Relaxed crystal structures

LuNiPH (P4/nmm), relaxed in r2SCAN:
{"group": "P4/nmm", "origin": 2, "cell": {"a": 3.741, "c": 6.983}, "sites": [["Lu", "2c", 0.25, 0.25, 0.3346], ["Ni", "2a", 0.75, 0.25, 0], ["P", "2c", 0.25, 0.25, 0.821], ["H", "2b", 0.75, 0.25, 0.5]]}

YNiPO (P4/nmm), relaxed in r2SCAN:
{"group": "P4/nmm", "origin": 2, "cell": {"a": 3.879, "c": 7.777}, "sites": [["Y", "2c", 0.25, 0.25, 0.3576], ["Ni", "2a", 0.75, 0.25, 0], ["P", "2c", 0.25, 0.25, 0.8612], ["O", "2b", 0.75, 0.25, 0.5]]}

SrNiPF (P4/nmm), relaxed in r2SCAN:
{"group": "P4/nmm", "origin": 2, "cell": {"a": 3.977, "c": 8.369}, "sites": [["Sr", "2c", 0.25, 0.25, 0.3274], ["Ni", "2a", 0.75, 0.25, 0], ["P", "2c", 0.25, 0.25, 0.8766], ["F", "2b", 0.75, 0.25, 0.5]]}

CaNiPF (P4/nmm), relaxed in r2SCAN:
{"group": "P4/nmm", "origin": 2, "cell": {"a": 3.865, "c": 7.907}, "sites": [["Ca", "2c", 0.25, 0.25, 0.3354], ["Ni", "2a", 0.75, 0.25, 0], ["P", "2c", 0.25, 0.25, 0.8615], ["F", "2b", 0.75, 0.25, 0.5]]}

CaNiPH (P4/nmm), relaxed in r2SCAN:
{"group": "P4/nmm", "origin": 2, "cell": {"a": 3.838, "c": 7.684}, "sites": [["Ca", "2c", 0.25, 0.25, 0.3394], ["Ni", "2a", 0.75, 0.25, 0], ["P", "2c", 0.25, 0.25, 0.8527], ["H", "2b", 0.75, 0.25, 0.5]]}
